Relaxed structures from a DFT study of these cases:
- an antiparallel bilayer of ZrSe2 in AbC AcB stacking; under a vertical pressure of 8 GPa, sites lettered from the bottom, anions in capitals
- an antiparallel bilayer of ZrSe2 midway between AbC AcB and AbC BaC stacking; under a vertical pressure of 8 GPa, sites lettered from the bottom, anions in capitals
- an antiparallel bilayer of ZrSe2 in AbC CbA stacking; under a vertical pressure of 8 GPa, sites lettered from the bottom, anions in capitals
- an antiparallel bilayer of ZrSe2 sliding from AbC AcB to AbC BaC stacking; under a vertical pressure of 8 GPa, sites lettered from the bottom, anions in capitals
- an antiparallel bilayer of ZrSe2 with its upper layer shifted 1/6 of the cell's long diagonal from AbC CbA stacking; under a vertical pressure of 8 GPa, sites lettered from the bottom, anions in capitals
- an antiparallel bilayer of ZrSe2 with its upper layer shifted 5/12 of the cell's long diagonal from AbC CbA stacking; under a vertical pressure of 8 GPa, sites lettered from the bottom, anions in capitals

They can include metastable forms, forms that only their symmetry keeps from distorting, and reference structures, such as a clean host or a free molecule. Many lattices were held, and may come from another functional.

A free-standing sheet (4 Se and 2 Zr atoms), relaxed in r2SCAN+rVV10 under a vertical pressure of 8 GPa:
6
Lattice="3.2835 -1.8957 0 3.2835 1.8957 0 0 0 24" pbc="T T F"
Se 0 0 7.45
Zr 2.189 0 8.962
Se 4.378 0 10.475
Se 4.378 0 13.525
Zr 2.189 0 15.038
Se 0 0 16.55

A free-standing sheet (4 Se and 2 Zr atoms), relaxed in r2SCAN+rVV10 with the layers' lateral shift held under a vertical pressure of 8 GPa:
6
Lattice="3.2835 -1.8957 0 3.2835 1.8957 0 0 0 24" pbc="T T F"
Se 0.006 0 7.551
Zr 2.2 0 9.062
Se 4.361 0 10.581
Se 5.496 0 13.419
Zr 3.264 0 14.938
Se 1.09 0 16.449

A free-standing sheet (4 Se and 2 Zr atoms), relaxed in r2SCAN+rVV10 under a vertical pressure of 8 GPa:
6
Lattice="3.2835 -1.8957 0 3.2835 1.8957 0 0 0 24" pbc="T T F"
Se 0 0 7.67
Zr 2.189 0 9.179
Se 4.378 0 10.705
Se 0 0 13.296
Zr 4.378 0 14.821
Se 2.189 0 16.329

A free-standing sheet (4 Se and 2 Zr atoms), relaxed in r2SCAN+rVV10 with the layers' lateral shift held under a vertical pressure of 8 GPa:
6
Lattice="3.2835 -1.8957 0 3.2835 1.8957 0 0 0 24" pbc="T T F"
Se 6.562 0 7.651
Zr 2.191 0 9.159
Se 4.381 0 10.685
Se 0.537 0 13.316
Zr 4.936 0 14.841
Se 2.736 0 16.348

A free-standing sheet (4 Se and 2 Zr atoms), relaxed in r2SCAN+rVV10 with the layers' lateral shift held under a vertical pressure of 8 GPa:
6
Lattice="3.2835 -1.8957 0 3.2835 1.8957 0 0 0 24" pbc="T T F"
Se 6.564 0 7.633
Zr 2.197 0 9.142
Se 4.373 0 10.666
Se 1.089 0 13.334
Zr 5.481 0 14.858
Se 3.28 0 16.367

A free-standing sheet (4 Se and 2 Zr atoms), relaxed in rev-vdW-DF2 under a vertical pressure of 8 GPa:
6
Lattice="3.2635 -1.8842 0 3.2635 1.8842 0 0 0 24" pbc="T T F"
Se 0 0 7.436
Zr 2.176 0 8.971
Se 4.351 0 10.503
Se 4.351 0 13.497
Zr 2.176 0 15.029
Se 0 0 16.564

A free-standing sheet (4 Se and 2 Zr atoms), relaxed in rev-vdW-DF2 with the layers' lateral shift held under a vertical pressure of 8 GPa:
6
Lattice="3.2635 -1.8842 0 3.2635 1.8842 0 0 0 24" pbc="T T F"
Se 0.006 0 7.537
Zr 2.187 0 9.069
Se 4.334 0 10.609
Se 5.465 0 13.39
Zr 3.242 0 14.931
Se 1.084 0 16.463

A free-standing sheet (4 Se and 2 Zr atoms), relaxed in rev-vdW-DF2 under a vertical pressure of 8 GPa:
6
Lattice="3.2635 -1.8842 0 3.2635 1.8842 0 0 0 24" pbc="T T F"
Se 0 0 7.656
Zr 2.176 0 9.185
Se 4.351 0 10.735
Se 0 0 13.267
Zr 4.351 0 14.815
Se 2.176 0 16.343

A free-standing sheet (4 Se and 2 Zr atoms), relaxed in rev-vdW-DF2 with the layers' lateral shift held under a vertical pressure of 8 GPa:
6
Lattice="3.2635 -1.8842 0 3.2635 1.8842 0 0 0 24" pbc="T T F"
Se 6.522 0 7.636
Zr 2.18 0 9.165
Se 4.353 0 10.714
Se 0.532 0 13.287
Zr 4.909 0 14.835
Se 2.718 0 16.364

A free-standing sheet (4 Se and 2 Zr atoms), relaxed in rev-vdW-DF2 with the layers' lateral shift held under a vertical pressure of 8 GPa:
6
Lattice="3.2635 -1.8842 0 3.2635 1.8842 0 0 0 24" pbc="T T F"
Se 6.522 0 7.619
Zr 2.187 0 9.149
Se 4.344 0 10.696
Se 1.081 0 13.304
Zr 5.451 0 14.851
Se 3.259 0 16.381

A free-standing sheet (4 Se and 2 Zr atoms), relaxed in optB86b-vdW under a vertical pressure of 8 GPa:
6
Lattice="3.2589 -1.8815 0 3.2589 1.8815 0 0 0 24" pbc="T T F"
Se 0 0 7.431
Zr 2.173 0 8.968
Se 4.345 0 10.503
Se 4.345 0 13.497
Zr 2.173 0 15.032
Se 0 0 16.569

A free-standing sheet (4 Se and 2 Zr atoms), relaxed in optB86b-vdW with the layers' lateral shift held under a vertical pressure of 8 GPa:
6
Lattice="3.2589 -1.8815 0 3.2589 1.8815 0 0 0 24" pbc="T T F"
Se 0.006 0 7.531
Zr 2.183 0 9.067
Se 4.328 0 10.609
Se 5.457 0 13.391
Zr 3.237 0 14.934
Se 1.083 0 16.469

A free-standing sheet (4 Se and 2 Zr atoms), relaxed in optB86b-vdW under a vertical pressure of 8 GPa:
6
Lattice="3.2589 -1.8815 0 3.2589 1.8815 0 0 0 24" pbc="T T F"
Se 0 0 7.65
Zr 2.173 0 9.182
Se 4.345 0 10.734
Se 0 0 13.267
Zr 4.345 0 14.818
Se 2.173 0 16.349

A free-standing sheet (4 Se and 2 Zr atoms), relaxed in optB86b-vdW with the layers' lateral shift held under a vertical pressure of 8 GPa:
6
Lattice="3.2589 -1.8815 0 3.2589 1.8815 0 0 0 24" pbc="T T F"
Se 6.512 0 7.629
Zr 2.177 0 9.162
Se 4.347 0 10.713
Se 0.531 0 13.288
Zr 4.902 0 14.838
Se 2.714 0 16.37

A free-standing sheet (4 Se and 2 Zr atoms), relaxed in optB86b-vdW with the layers' lateral shift held under a vertical pressure of 8 GPa:
6
Lattice="3.2589 -1.8815 0 3.2589 1.8815 0 0 0 24" pbc="T T F"
Se 6.513 0 7.613
Zr 2.184 0 9.146
Se 4.338 0 10.695
Se 1.079 0 13.305
Zr 5.443 0 14.854
Se 3.254 0 16.387

A free-standing sheet (4 Se and 2 Zr atoms), relaxed in LDA under a vertical pressure of 8 GPa:
6
Lattice="3.2124 -1.8547 0 3.2124 1.8547 0 0 0 24" pbc="T T F"
Se 0 0 7.499
Zr 2.142 0 9.022
Se 4.283 0 10.544
Se 4.283 0 13.456
Zr 2.142 0 14.978
Se 0 0 16.501

A free-standing sheet (4 Se and 2 Zr atoms), relaxed in LDA with the layers' lateral shift held under a vertical pressure of 8 GPa:
6
Lattice="3.2124 -1.8547 0 3.2124 1.8547 0 0 0 24" pbc="T T F"
Se 0.005 0 7.594
Zr 2.151 0 9.116
Se 4.269 0 10.646
Se 5.375 0 13.353
Zr 3.193 0 14.884
Se 1.069 0 16.405

A free-standing sheet (4 Se and 2 Zr atoms), relaxed in LDA under a vertical pressure of 8 GPa:
6
Lattice="3.2124 -1.8547 0 3.2124 1.8547 0 0 0 24" pbc="T T F"
Se 0 0 7.708
Zr 2.142 0 9.224
Se 4.283 0 10.768
Se 0 0 13.234
Zr 4.283 0 14.776
Se 2.142 0 16.29

A free-standing sheet (4 Se and 2 Zr atoms), relaxed in LDA with the layers' lateral shift held under a vertical pressure of 8 GPa:
6
Lattice="3.2124 -1.8547 0 3.2124 1.8547 0 0 0 24" pbc="T T F"
Se 6.419 0 7.688
Zr 2.148 0 9.206
Se 4.282 0 10.748
Se 0.524 0 13.253
Zr 4.832 0 14.794
Se 2.675 0 16.31

A free-standing sheet (4 Se and 2 Zr atoms), relaxed in LDA with the layers' lateral shift held under a vertical pressure of 8 GPa:
6
Lattice="3.2124 -1.8547 0 3.2124 1.8547 0 0 0 24" pbc="T T F"
Se 6.42 0 7.673
Zr 2.154 0 9.191
Se 4.275 0 10.731
Se 1.063 0 13.269
Zr 5.367 0 14.809
Se 3.207 0 16.327

A free-standing sheet (4 Se and 2 Zr atoms), relaxed in r2SCAN+rVV10 with the layers' lateral shift held under a vertical pressure of 8 GPa:
6
Lattice="3.2835 -1.8957 0 3.2835 1.8957 0 0 0 24" pbc="T T F"
Se 3.281 1.89 7.597
Zr 2.196 -0.012 9.107
Se 4.374 0.018 10.629
Se 1.09 0.456 13.371
Zr 5.479 0.486 14.893
Se 3.281 0.48 16.403
